Relaxed structures from a DFT study of CCHCHCHCO adsorbed on Rh(211)

They can include metastable forms and reference structures, such as a clean host or a free molecule. Learned potentials proposed many of the starting structures, and made any amorphous part.

A slab (C5H3ORh72), relaxed in rev-vdW-DF2 with the first 36 atoms held:
81
Lattice="10.4379 0 0 -2.0876 10.227 0 0 0 25" pbc="T T F"
Rh 9.394 0.852 6
Rh 7.307 2.557 6
Rh 5.219 4.261 6
Rh 3.131 5.966 6
Rh 1.044 7.67 6
Rh -1.044 9.375 6
Rh 3.479 0 6.778
Rh 1.392 1.704 6.778
Rh -0.696 3.409 6.778
Rh 7.654 5.114 6.778
Rh 5.567 6.818 6.778
Rh 3.479 8.523 6.778
Rh 5.915 0.852 7.556
Rh 3.827 2.557 7.556
Rh 1.74 4.261 7.556
Rh -0.348 5.966 7.556
Rh 8.002 7.67 7.556
Rh 5.915 9.375 7.556
Rh 0 0 8.334
Rh 8.35 1.704 8.334
Rh 6.263 3.409 8.334
Rh 4.175 5.114 8.334
Rh 2.088 6.818 8.334
Rh 0 8.523 8.334
Rh 2.436 0.852 9.112
Rh 0.348 2.557 9.112
Rh 8.698 4.261 9.112
Rh 6.611 5.966 9.112
Rh 4.523 7.67 9.112
Rh 2.436 9.375 9.112
Rh 6.959 0 9.89
Rh 4.871 1.704 9.89
Rh 2.783 3.409 9.89
Rh 0.696 5.114 9.89
Rh -1.392 6.818 9.89
Rh 6.959 8.523 9.89
Rh 9.387 0.84 10.635
Rh 3.127 5.957 10.649
Rh 1.045 7.669 10.639
Rh -1.05 9.363 10.635
Rh 7.292 2.547 10.658
Rh 5.206 4.245 10.66
Rh 1.357 1.687 11.421
Rh 9.72 3.381 11.411
Rh 7.636 5.084 11.413
Rh 5.547 6.785 11.405
Rh 3.46 8.5 11.404
Rh 1.371 10.212 11.404
Rh 5.888 9.359 12.149
Rh 5.899 0.838 12.181
Rh 3.832 2.556 12.175
Rh 1.716 4.234 12.185
Rh -0.334 5.978 12.167
Rh 8.005 7.67 12.167
Rh 10.422 0.014 13.002
Rh 4.187 5.103 13.037
Rh 2.094 6.819 13.032
Rh -0.007 8.536 13.019
Rh 8.317 1.694 13.127
Rh 6.284 3.397 13.197
Rh 2.455 0.845 13.696
Rh 8.744 4.346 13.748
Rh 6.592 5.982 13.693
Rh 4.509 7.666 13.709
Rh 2.397 9.329 13.693
Rh 0.346 2.563 13.933
Rh 2.787 3.382 14.419
Rh 0.731 5.148 14.417
Rh 9.009 6.84 14.414
Rh 6.965 8.523 14.428
Rh 4.762 1.666 14.469
Rh 4.905 10.118 14.506
C 9.148 0.377 14.597
C 7.319 2.55 14.778
C 9.914 1.232 15.5
O 6.534 1.742 15.53
C 8.366 3.303 15.514
C 9.613 2.591 15.837
H 0.26 0.741 16.09
H 8.003 3.981 16.3
H -0.233 3.03 16.646

A slab (C5H3ORh72), relaxed in rev-vdW-DF2 with the first 36 atoms held:
81
Lattice="10.4379 0 0 -2.0876 10.227 0 0 0 25" pbc="T T F"
Rh 9.394 0.852 6
Rh 7.307 2.557 6
Rh 5.219 4.261 6
Rh 3.131 5.966 6
Rh 1.044 7.67 6
Rh -1.044 9.375 6
Rh 3.479 0 6.778
Rh 1.392 1.704 6.778
Rh -0.696 3.409 6.778
Rh 7.654 5.114 6.778
Rh 5.567 6.818 6.778
Rh 3.479 8.523 6.778
Rh 5.915 0.852 7.556
Rh 3.827 2.557 7.556
Rh 1.74 4.261 7.556
Rh -0.348 5.966 7.556
Rh 8.002 7.67 7.556
Rh 5.915 9.375 7.556
Rh 0 0 8.334
Rh 8.35 1.704 8.334
Rh 6.263 3.409 8.334
Rh 4.175 5.114 8.334
Rh 2.088 6.818 8.334
Rh 0 8.523 8.334
Rh 2.436 0.852 9.112
Rh 0.348 2.557 9.112
Rh 8.698 4.261 9.112
Rh 6.611 5.966 9.112
Rh 4.523 7.67 9.112
Rh 2.436 9.375 9.112
Rh 6.959 0 9.89
Rh 4.871 1.704 9.89
Rh 2.783 3.409 9.89
Rh 0.696 5.114 9.89
Rh -1.392 6.818 9.89
Rh 6.959 8.523 9.89
Rh 9.393 0.84 10.636
Rh 7.287 2.558 10.626
Rh 5.208 4.261 10.64
Rh 1.047 7.664 10.64
Rh -1.044 9.356 10.646
Rh 3.128 5.955 10.653
Rh 1.359 1.687 11.418
Rh 9.734 3.396 11.403
Rh 7.642 5.084 11.418
Rh 5.554 6.796 11.411
Rh 3.467 8.499 11.4
Rh 1.371 10.209 11.419
Rh 5.912 0.854 12.176
Rh 3.805 2.546 12.178
Rh 1.711 4.23 12.189
Rh -0.333 5.957 12.17
Rh 8.004 7.668 12.193
Rh 5.914 9.374 12.186
Rh 8.298 1.684 12.932
Rh 6.215 3.426 12.993
Rh 4.165 5.109 13.038
Rh 2.095 6.805 13.044
Rh 0.029 8.484 13.008
Rh -2.044 10.173 13.044
Rh 2.494 0.837 13.743
Rh 6.603 5.954 13.718
Rh 4.526 7.672 13.711
Rh 2.481 9.358 13.705
Rh 8.653 4.258 13.809
Rh 0.27 2.423 14.002
Rh 4.861 1.695 14.414
Rh 2.748 3.38 14.424
Rh 0.689 5.087 14.427
Rh 9.027 6.759 14.419
Rh 6.976 0.049 14.518
Rh 6.948 8.521 14.465
C 8.82 2.499 14.688
C 0.332 0.506 15.066
O 1.539 0.344 15.505
C 8.043 1.74 15.639
C 7.615 10.046 15.835
C 8.435 0.46 16.143
H 7.249 2.28 16.169
H 8.032 9.426 16.644
H 7.924 0.101 17.042

A slab (C5H3ORh72), relaxed in rev-vdW-DF2 with the first 36 atoms held:
81
Lattice="10.4379 0 0 -2.0876 10.227 0 0 0 25" pbc="T T F"
Rh 9.394 0.852 6
Rh 7.307 2.557 6
Rh 5.219 4.261 6
Rh 3.131 5.966 6
Rh 1.044 7.67 6
Rh -1.044 9.375 6
Rh 3.479 0 6.778
Rh 1.392 1.704 6.778
Rh -0.696 3.409 6.778
Rh 7.654 5.114 6.778
Rh 5.567 6.818 6.778
Rh 3.479 8.523 6.778
Rh 5.915 0.852 7.556
Rh 3.827 2.557 7.556
Rh 1.74 4.261 7.556
Rh -0.348 5.966 7.556
Rh 8.002 7.67 7.556
Rh 5.915 9.375 7.556
Rh 0 0 8.334
Rh 8.35 1.704 8.334
Rh 6.263 3.409 8.334
Rh 4.175 5.114 8.334
Rh 2.088 6.818 8.334
Rh 0 8.523 8.334
Rh 2.436 0.852 9.112
Rh 0.348 2.557 9.112
Rh 8.698 4.261 9.112
Rh 6.611 5.966 9.112
Rh 4.523 7.67 9.112
Rh 2.436 9.375 9.112
Rh 6.959 0 9.89
Rh 4.871 1.704 9.89
Rh 2.783 3.409 9.89
Rh 0.696 5.114 9.89
Rh -1.392 6.818 9.89
Rh 6.959 8.523 9.89
Rh 9.397 0.838 10.62
Rh 7.298 2.549 10.62
Rh 5.2 4.25 10.644
Rh 3.12 5.958 10.65
Rh -1.05 9.353 10.645
Rh 1.04 7.66 10.654
Rh 1.362 1.677 11.428
Rh 9.733 3.397 11.415
Rh 7.639 5.085 11.426
Rh 5.545 6.793 11.414
Rh 3.461 8.5 11.408
Rh 1.374 10.207 11.403
Rh 5.921 0.849 12.189
Rh 3.822 2.558 12.194
Rh 1.71 4.235 12.188
Rh -0.369 5.944 12.189
Rh 7.997 7.662 12.184
Rh 5.893 9.368 12.164
Rh 8.37 1.709 12.874
Rh 6.233 3.397 12.958
Rh 4.159 5.118 13.033
Rh -0.002 8.519 13.039
Rh 8.343 10.222 13.031
Rh 2.087 6.823 13.058
Rh 2.481 0.851 13.702
Rh 6.588 5.934 13.697
Rh 4.511 7.681 13.707
Rh 2.447 9.363 13.701
Rh 8.621 4.187 13.843
Rh 0.315 2.551 13.896
Rh 2.755 3.396 14.423
Rh 0.676 5.128 14.419
Rh 8.984 6.765 14.421
Rh 4.827 1.7 14.468
Rh 6.94 8.506 14.452
Rh 7.145 0.25 14.592
C 9.205 0.265 14.704
C 10.044 1.157 15.482
C 7.171 2.058 15.506
C 8.297 3.006 15.674
C 9.655 2.483 15.839
H 0.466 0.712 15.995
O 6.048 2.366 16.018
H 8.034 3.813 16.374
H -0.163 3.003 16.575

A slab (C5H3ORh72), relaxed in rev-vdW-DF2 with the first 36 atoms held:
81
Lattice="10.4379 0 0 -2.0876 10.227 0 0 0 25" pbc="T T F"
Rh 9.394 0.852 6
Rh 7.307 2.557 6
Rh 5.219 4.261 6
Rh 3.131 5.966 6
Rh 1.044 7.67 6
Rh -1.044 9.375 6
Rh 3.479 0 6.778
Rh 1.392 1.704 6.778
Rh -0.696 3.409 6.778
Rh 7.654 5.114 6.778
Rh 5.567 6.818 6.778
Rh 3.479 8.523 6.778
Rh 5.915 0.852 7.556
Rh 3.827 2.557 7.556
Rh 1.74 4.261 7.556
Rh -0.348 5.966 7.556
Rh 8.002 7.67 7.556
Rh 5.915 9.375 7.556
Rh 0 0 8.334
Rh 8.35 1.704 8.334
Rh 6.263 3.409 8.334
Rh 4.175 5.114 8.334
Rh 2.088 6.818 8.334
Rh 0 8.523 8.334
Rh 2.436 0.852 9.112
Rh 0.348 2.557 9.112
Rh 8.698 4.261 9.112
Rh 6.611 5.966 9.112
Rh 4.523 7.67 9.112
Rh 2.436 9.375 9.112
Rh 6.959 0 9.89
Rh 4.871 1.704 9.89
Rh 2.783 3.409 9.89
Rh 0.696 5.114 9.89
Rh -1.392 6.818 9.89
Rh 6.959 8.523 9.89
Rh -1.048 9.367 10.649
Rh 9.382 0.836 10.663
Rh 7.287 2.542 10.657
Rh 5.21 4.248 10.653
Rh 3.134 5.952 10.677
Rh 1.037 7.657 10.653
Rh 1.376 1.687 11.395
Rh 9.721 3.384 11.389
Rh 7.625 5.082 11.403
Rh 5.546 6.798 11.414
Rh 3.46 8.507 11.396
Rh 1.379 10.201 11.399
Rh 5.926 0.842 12.21
Rh 3.824 2.539 12.154
Rh 1.738 4.253 12.176
Rh -0.343 5.96 12.17
Rh 8.003 7.676 12.165
Rh 5.913 9.372 12.184
Rh 8.321 1.695 13.029
Rh 2.092 6.804 13.028
Rh 0.001 8.527 13.034
Rh 8.339 10.212 13.035
Rh 6.253 3.429 13.105
Rh 4.202 5.148 13.196
Rh 2.405 0.818 13.692
Rh 0.296 2.513 13.68
Rh 8.729 4.231 13.694
Rh 6.709 5.976 13.705
Rh 2.405 9.367 13.687
Rh 4.485 7.719 13.793
Rh 2.719 3.318 14.424
Rh 0.67 5.033 14.408
Rh -1.326 6.778 14.411
Rh 6.88 0.032 14.49
Rh 4.815 1.705 14.462
Rh 6.985 8.438 14.501
C 4.774 3.748 14.671
C 4.861 5.007 15.359
C 6.131 5.681 15.701
C 5.207 8.042 15.67
H 3.967 5.374 15.89
H 6.887 5.026 16.154
C 6.143 7.069 16.168
O 4.837 9.127 16.26
H 6.71 7.323 17.072

A slab (C5H3ORh72), relaxed in rev-vdW-DF2 with the first 36 atoms held:
81
Lattice="10.4379 0 0 -2.0876 10.227 0 0 0 25" pbc="T T F"
Rh 9.394 0.852 6
Rh 7.307 2.557 6
Rh 5.219 4.261 6
Rh 3.131 5.966 6
Rh 1.044 7.67 6
Rh -1.044 9.375 6
Rh 3.479 0 6.778
Rh 1.392 1.704 6.778
Rh -0.696 3.409 6.778
Rh 7.654 5.114 6.778
Rh 5.567 6.818 6.778
Rh 3.479 8.523 6.778
Rh 5.915 0.852 7.556
Rh 3.827 2.557 7.556
Rh 1.74 4.261 7.556
Rh -0.348 5.966 7.556
Rh 8.002 7.67 7.556
Rh 5.915 9.375 7.556
Rh 0 0 8.334
Rh 8.35 1.704 8.334
Rh 6.263 3.409 8.334
Rh 4.175 5.114 8.334
Rh 2.088 6.818 8.334
Rh 0 8.523 8.334
Rh 2.436 0.852 9.112
Rh 0.348 2.557 9.112
Rh 8.698 4.261 9.112
Rh 6.611 5.966 9.112
Rh 4.523 7.67 9.112
Rh 2.436 9.375 9.112
Rh 6.959 0 9.89
Rh 4.871 1.704 9.89
Rh 2.783 3.409 9.89
Rh 0.696 5.114 9.89
Rh -1.392 6.818 9.89
Rh 6.959 8.523 9.89
Rh 9.387 0.842 10.654
Rh 7.297 2.544 10.655
Rh 5.201 4.247 10.655
Rh 3.121 5.954 10.658
Rh 1.032 7.655 10.657
Rh -1.057 9.358 10.658
Rh 1.383 1.684 11.397
Rh 9.731 3.392 11.392
Rh 7.632 5.096 11.395
Rh 5.55 6.803 11.412
Rh 3.467 8.51 11.412
Rh 1.376 10.201 11.398
Rh 5.913 0.847 12.176
Rh 3.844 2.54 12.216
Rh 1.745 4.255 12.18
Rh -0.352 5.968 12.183
Rh 7.986 7.68 12.207
Rh 5.913 9.375 12.178
Rh -0.003 0.017 13.025
Rh 8.348 1.697 13.028
Rh 6.266 3.398 13.02
Rh 4.18 5.1 13.044
Rh -0.017 8.525 13.038
Rh 2.08 6.825 13.05
Rh 2.431 0.856 13.701
Rh 0.335 2.548 13.696
Rh 8.7 4.243 13.691
Rh 6.628 5.929 13.691
Rh 2.379 9.373 13.693
Rh 4.477 7.586 13.76
Rh 2.728 3.385 14.423
Rh 0.665 5.068 14.42
Rh 9.031 6.747 14.428
Rh 6.892 0.031 14.507
Rh 4.845 1.721 14.492
Rh 7.041 8.507 14.499
C 5.222 8.505 15.326
C 6.62 0.771 16.304
O 5.74 1.688 16.383
C 5.886 8.311 16.554
H 6.137 7.3 16.892
C 7.393 0.354 17.438
C 5.945 9.367 17.525
H 7.395 1.027 18.299
H 6.473 9.142 18.455

A slab (C5H3ORh72), relaxed in rev-vdW-DF2 with the first 36 atoms held:
81
Lattice="10.4379 0 0 -2.0876 10.227 0 0 0 25" pbc="T T F"
Rh 9.394 0.852 6
Rh 7.307 2.557 6
Rh 5.219 4.261 6
Rh 3.131 5.966 6
Rh 1.044 7.67 6
Rh -1.044 9.375 6
Rh 3.479 0 6.778
Rh 1.392 1.704 6.778
Rh -0.696 3.409 6.778
Rh 7.654 5.114 6.778
Rh 5.567 6.818 6.778
Rh 3.479 8.523 6.778
Rh 5.915 0.852 7.556
Rh 3.827 2.557 7.556
Rh 1.74 4.261 7.556
Rh -0.348 5.966 7.556
Rh 8.002 7.67 7.556
Rh 5.915 9.375 7.556
Rh 0 0 8.334
Rh 8.35 1.704 8.334
Rh 6.263 3.409 8.334
Rh 4.175 5.114 8.334
Rh 2.088 6.818 8.334
Rh 0 8.523 8.334
Rh 2.436 0.852 9.112
Rh 0.348 2.557 9.112
Rh 8.698 4.261 9.112
Rh 6.611 5.966 9.112
Rh 4.523 7.67 9.112
Rh 2.436 9.375 9.112
Rh 6.959 0 9.89
Rh 4.871 1.704 9.89
Rh 2.783 3.409 9.89
Rh 0.696 5.114 9.89
Rh -1.392 6.818 9.89
Rh 6.959 8.523 9.89
Rh 9.375 0.852 10.629
Rh 7.293 2.553 10.642
Rh 5.217 4.253 10.648
Rh 3.132 5.962 10.639
Rh -1.047 9.357 10.64
Rh 1.036 7.656 10.655
Rh 1.386 1.693 11.392
Rh 9.73 3.377 11.416
Rh 7.641 5.09 11.409
Rh 5.554 6.797 11.399
Rh 3.457 8.505 11.419
Rh 1.355 10.202 11.426
Rh 5.889 0.831 12.186
Rh 3.815 2.548 12.177
Rh 1.751 4.257 12.168
Rh -0.348 5.958 12.189
Rh 8.006 7.667 12.187
Rh 5.917 9.373 12.18
Rh 8.314 10.199 12.936
Rh 8.305 1.712 12.996
Rh 6.256 3.405 13.034
Rh 4.185 5.111 13.038
Rh 2.112 6.781 12.999
Rh 0.041 8.486 13.149
Rh 8.685 4.229 13.716
Rh 6.602 5.963 13.707
Rh 4.566 7.658 13.708
Rh 2.414 0.841 13.841
Rh 0.304 2.552 13.807
Rh 2.473 9.355 13.773
Rh 4.848 1.69 14.42
Rh 2.789 3.422 14.426
Rh 0.671 5.045 14.415
Rh 4.86 10.21 14.417
Rh 9.005 6.748 14.469
Rh 6.985 8.559 14.52
C 0.584 0.774 14.659
C 0.336 8.61 15.112
C 10.25 0.014 15.614
O 1.509 8.722 15.567
C -0.784 8.144 15.938
H 9.465 0.58 16.131
C 8.447 8.938 16.142
H -0.461 7.571 16.821
H 7.879 8.662 17.036
